Relaxed structures from a DFT study of an adlayer of CH2CHCH2 on Si-terminated CoSi2(111)

They can include metastable forms and reference structures, such as a clean host or a free molecule. Learned potentials proposed many of the starting structures, and made any amorphous part.

A slab (C30Co36H50Si72), relaxed in rev-vdW-DF2 with the first 54 atoms held:
188
Lattice="11.3475 0 0 -5.6737 9.8272 0 0 0 30" pbc="T T F"
Si 0 2.184 6
Si 3.783 2.184 6
Si 7.565 2.184 6
Si -1.891 5.46 6
Si 1.891 5.46 6
Si 5.674 5.46 6
Si -3.782 8.735 6
Si 0 8.735 6
Si 3.783 8.735 6
Co 1.891 1.092 6.772
Co 5.674 1.092 6.772
Co 9.456 1.092 6.772
Co 0 4.368 6.772
Co 3.783 4.368 6.772
Co 7.565 4.368 6.772
Co -1.891 7.643 6.772
Co 1.891 7.643 6.772
Co 5.674 7.643 6.772
Si 0 0 7.544
Si 3.783 0 7.544
Si 7.565 0 7.544
Si -1.891 3.276 7.544
Si 1.891 3.276 7.544
Si 5.674 3.276 7.544
Si -3.783 6.552 7.544
Si 0 6.552 7.544
Si 3.783 6.552 7.544
Si 1.891 1.092 9.088
Si 5.674 1.092 9.088
Si 9.456 1.092 9.088
Si 0 4.368 9.088
Si 3.783 4.368 9.088
Si 7.565 4.368 9.088
Si -1.891 7.643 9.088
Si 1.891 7.643 9.088
Si 5.674 7.643 9.088
Co 0 0 9.861
Co 3.783 0 9.861
Co 7.565 0 9.861
Co -1.891 3.276 9.861
Co 1.891 3.276 9.861
Co 5.674 3.276 9.861
Co -3.783 6.552 9.861
Co 0 6.552 9.861
Co 3.783 6.552 9.861
Si 0 2.184 10.633
Si 3.783 2.184 10.633
Si 7.565 2.184 10.633
Si -1.891 5.46 10.633
Si 1.891 5.46 10.633
Si 5.674 5.46 10.633
Si -3.782 8.735 10.633
Si 0 8.735 10.633
Si 3.783 8.735 10.633
Si 3.801 0.017 12.162
Si 7.558 0.025 12.16
Si 0.016 0.064 12.165
Si -1.864 3.237 12.174
Si 1.895 3.255 12.204
Si 5.685 3.282 12.176
Si -3.772 6.535 12.155
Si 0.009 6.539 12.155
Si 3.788 6.535 12.155
Co 7.584 2.203 12.929
Co -1.891 5.451 12.917
Co -0.015 8.736 12.909
Co -3.746 8.762 12.904
Co 3.786 8.783 12.949
Co 3.807 2.178 13.017
Co 5.675 5.48 13.025
Co 1.921 5.479 13.085
Co -0.04 2.16 13.245
Si 1.882 7.693 13.522
Si 5.7 7.705 13.45
Si -0.009 4.402 13.563
Si 1.935 1.078 13.68
Si 5.706 1.058 13.696
Si 3.808 4.333 13.692
Si 7.59 4.36 13.733
Si -1.901 7.614 13.69
Si 9.351 1.042 13.862
Si 7.504 2.227 15.201
Si -1.816 5.306 15.223
Si -0.042 8.421 15.211
Si -3.816 8.524 15.187
Si 5.709 5.163 15.318
Si 3.574 8.562 15.288
Si 3.862 1.857 15.384
Si 1.977 4.965 15.412
Si -0.232 1.746 15.554
Co 5.489 7.429 15.616
Co -0.014 3.971 15.724
Co 1.828 7.138 15.682
Co 5.924 0.719 15.948
Co 1.823 0.798 15.896
Co 3.942 3.997 15.963
Co 7.718 4.306 16.122
Co -1.932 7.436 16.073
Co 8.909 0.79 16.378
Si 7.316 6.507 16.506
Si -0.002 6.147 16.735
Si 3.755 6.236 16.718
Si 5.463 9.416 16.732
Si -1.814 9.62 16.732
Si 1.886 2.931 16.752
Si 9.512 3.065 16.895
Si 1.633 8.927 16.962
Si 5.843 3.489 17.274
H 5.906 0.859 17.585
C 6.451 1.794 17.933
C 8.242 4.986 18.04
C 7.929 1.655 18.091
H -2.014 5.001 18.105
C -2.46 7.413 18.051
C -3.56 6.418 18.287
C 8.83 0.591 18.374
H -2.853 8.364 18.399
H -4.273 9.045 18.436
H 2.616 0.713 18.548
H 4.16 1.459 18.481
H 3.394 2.896 18.532
H 3.469 7.805 18.488
C 3.689 0.474 18.559
H 0.606 0.748 18.624
H -0.244 2.218 18.593
H 8.269 2.575 18.568
C 2.364 3.259 18.613
H -0.355 3.925 18.623
H 0.865 4.936 18.593
C 3.974 6.827 18.582
H -1.562 7.225 18.645
C -5.264 9.492 18.556
C -0.971 3.034 18.684
H 2.489 4.344 18.663
C 0.413 5.93 18.655
H 5.042 7.074 18.657
H 0.063 8.099 18.671
H 9.762 0.937 18.801
H 7.847 4.325 18.809
H 1.266 6.594 18.782
C 0.869 8.824 18.811
H 6.012 1.782 18.948
H 2.886 9.492 18.853
C 5.554 4.288 19.031
H 5.799 5.347 18.959
H 0.375 9.777 18.953
H 4.463 4.256 19.141
H 7.169 6.603 19.174
H -1.486 5.528 19.714
H 2.537 5.707 19.834
H 1.607 1.652 19.941
C 1.804 2.727 19.89
C -0.493 5.949 19.856
C 3.513 6.187 19.857
C 5.566 9.043 19.893
C -1.658 9.728 19.917
C -1.629 3.025 20.029
H -1.539 8.649 20.028
C 1.588 8.591 20.092
H 4.492 9.02 20.083
H 9.011 3.829 20.229
C 6.104 3.727 20.293
H 2.008 7.609 20.282
H 5.814 2.701 20.549
H -3.866 8.794 20.798
C -4.952 8.76 20.906
C 4.132 0.641 21.026
H 7.1 0.715 20.952
H -0.712 1.344 20.983
H 4.001 1.724 21.032
C 9.934 2.177 21.04
C 1.628 3.409 21.026
C 4.137 6.191 21.04
H 1.8 4.479 21.114
H 7.163 5.415 21.061
C -0.23 6.319 21.118
C 1.772 9.51 21.05
C 6.842 4.379 21.204
H 5.115 6.64 21.185
H 0.716 6.728 21.461
H 1.264 2.904 21.922
H 3.685 5.7 21.905
H -1.004 6.192 21.879
H 6.006 8.514 21.897
H 4.345 0.164 21.986
H 9.407 2.31 21.989
H 2.303 9.255 21.971
H 7.156 3.891 22.128

A slab (C30Co36H50Si72), relaxed in rev-vdW-DF2 with the first 54 atoms held:
188
Lattice="11.3475 0 0 -5.6737 9.8272 0 0 0 30" pbc="T T F"
Si 0 2.184 6
Si 3.783 2.184 6
Si 7.565 2.184 6
Si -1.891 5.46 6
Si 1.891 5.46 6
Si 5.674 5.46 6
Si -3.782 8.735 6
Si 0 8.735 6
Si 3.783 8.735 6
Co 1.891 1.092 6.772
Co 5.674 1.092 6.772
Co 9.456 1.092 6.772
Co 0 4.368 6.772
Co 3.783 4.368 6.772
Co 7.565 4.368 6.772
Co -1.891 7.643 6.772
Co 1.891 7.643 6.772
Co 5.674 7.643 6.772
Si 0 0 7.544
Si 3.783 0 7.544
Si 7.565 0 7.544
Si -1.891 3.276 7.544
Si 1.891 3.276 7.544
Si 5.674 3.276 7.544
Si -3.783 6.552 7.544
Si 0 6.552 7.544
Si 3.783 6.552 7.544
Si 1.891 1.092 9.088
Si 5.674 1.092 9.088
Si 9.456 1.092 9.088
Si 0 4.368 9.088
Si 3.783 4.368 9.088
Si 7.565 4.368 9.088
Si -1.891 7.643 9.088
Si 1.891 7.643 9.088
Si 5.674 7.643 9.088
Co 0 0 9.861
Co 3.783 0 9.861
Co 7.565 0 9.861
Co -1.891 3.276 9.861
Co 1.891 3.276 9.861
Co 5.674 3.276 9.861
Co -3.783 6.552 9.861
Co 0 6.552 9.861
Co 3.783 6.552 9.861
Si 0 2.184 10.633
Si 3.783 2.184 10.633
Si 7.565 2.184 10.633
Si -1.891 5.46 10.633
Si 1.891 5.46 10.633
Si 5.674 5.46 10.633
Si -3.782 8.735 10.633
Si 0 8.735 10.633
Si 3.783 8.735 10.633
Si 3.795 0.024 12.167
Si 7.564 0.026 12.161
Si 0.016 0.058 12.168
Si 1.895 3.249 12.205
Si 9.479 3.234 12.176
Si 5.685 3.268 12.173
Si -3.771 6.542 12.155
Si 0.007 6.547 12.153
Si 3.796 6.547 12.154
Co 7.581 2.197 12.94
Co -1.89 5.451 12.913
Co -0.014 8.746 12.902
Co -3.755 8.761 12.905
Co 3.807 2.181 13.045
Co 5.683 5.471 12.991
Co 3.792 8.788 12.958
Co 1.918 5.49 13.062
Co -0.042 2.157 13.249
Si 1.884 7.704 13.52
Si 5.695 7.689 13.49
Si -0.004 4.404 13.55
Si 1.93 1.072 13.697
Si 5.704 1.052 13.727
Si 3.808 4.357 13.655
Si 7.587 4.362 13.721
Si -1.897 7.622 13.674
Si 9.351 1.042 13.874
Si 7.496 2.22 15.21
Si -1.817 5.301 15.217
Si -3.802 8.544 15.188
Si -0.035 8.45 15.205
Si 5.704 5.22 15.291
Si 3.595 8.584 15.309
Si 3.851 1.851 15.413
Si 1.97 4.982 15.385
Si -0.23 1.747 15.562
Co -0.01 3.97 15.704
Co 1.839 7.156 15.673
Co 5.514 7.485 15.68
Co 1.819 0.802 15.927
Co 3.944 4.01 15.905
Co 5.905 0.731 16.002
Co -1.916 7.446 16.026
Co 7.707 4.313 16.101
Co 8.907 0.798 16.407
Si 7.345 6.507 16.488
Si 1.89 2.939 16.728
Si -0.001 6.161 16.689
Si 3.761 6.249 16.7
Si 5.475 9.472 16.825
Si -1.844 9.637 16.792
Si 9.489 3.072 16.859
Si 1.634 8.922 16.983
Si 5.835 3.473 17.218
H 5.914 0.826 17.639
C 6.448 1.795 17.925
C 8.234 4.992 18.039
C -2.508 7.433 17.97
C 7.923 1.677 18.1
H -2.025 4.996 18.134
H -2.995 8.375 18.2
C -3.565 6.416 18.281
C 8.821 0.621 18.413
H 2.696 4.344 18.421
H -0.38 3.981 18.496
H 0.966 4.967 18.498
H 3.401 7.762 18.503
H -0.251 2.264 18.556
H 8.257 2.607 18.561
H 3.408 2.777 18.584
C -0.98 3.082 18.626
C 2.44 3.281 18.563
C 0.453 5.931 18.574
C 3.946 6.803 18.581
H -1.606 7.39 18.588
H -4.335 9.002 18.586
C 3.67 0.37 18.719
H 2.654 0.791 18.676
H 1.288 6.629 18.672
H 5.005 7.089 18.657
H 0.008 8.181 18.724
C -5.278 9.551 18.676
H 0.715 0.776 18.794
H 4.321 1.245 18.814
H 7.809 4.325 18.784
H 9.747 0.973 18.852
H 6.011 1.834 18.939
H 5.84 5.336 18.896
C 0.893 8.814 18.862
H 2.872 9.52 18.884
H 4.439 4.324 19.035
C 5.529 4.295 18.965
H 0.511 9.812 19.044
H 7.165 6.626 19.164
H -1.483 5.964 19.712
H 2.589 5.568 19.842
C -0.399 5.942 19.821
C 1.778 3.122 19.89
C 3.522 6.127 19.855
C -1.606 3.142 19.986
H 0.8 3.571 20.041
H 4.397 8.815 20.01
C 5.443 9.111 19.978
C -1.925 9.407 19.988
C 1.593 8.449 20.12
H -2.606 8.559 20.094
C 5.99 3.704 20.245
H -2.29 3.97 20.165
H 1.765 7.4 20.324
H 5.565 2.729 20.517
H 7.595 0.567 20.959
H -0.676 1.499 20.987
H 3.334 2.112 20.951
C 9.984 2.342 21.03
C 2.346 2.568 20.968
H 7.212 5.275 21.013
C 4.158 6.182 21.03
H 5.194 0.711 21.08
C 0.041 5.859 21.082
C -5.233 9.115 21.136
C 2.013 9.308 21.06
C -1.186 9.706 21.061
C 6.778 4.282 21.163
H 5.104 6.704 21.164
H -4.196 9.446 21.216
H 1.093 5.779 21.361
H 1.813 2.55 21.921
H 3.751 5.662 21.901
H -0.675 5.837 21.907
H 9.489 2.527 21.987
H 2.501 8.94 21.966
H -1.242 9.105 21.971
H 7.012 3.781 22.105
H 5.616 8.821 22.063
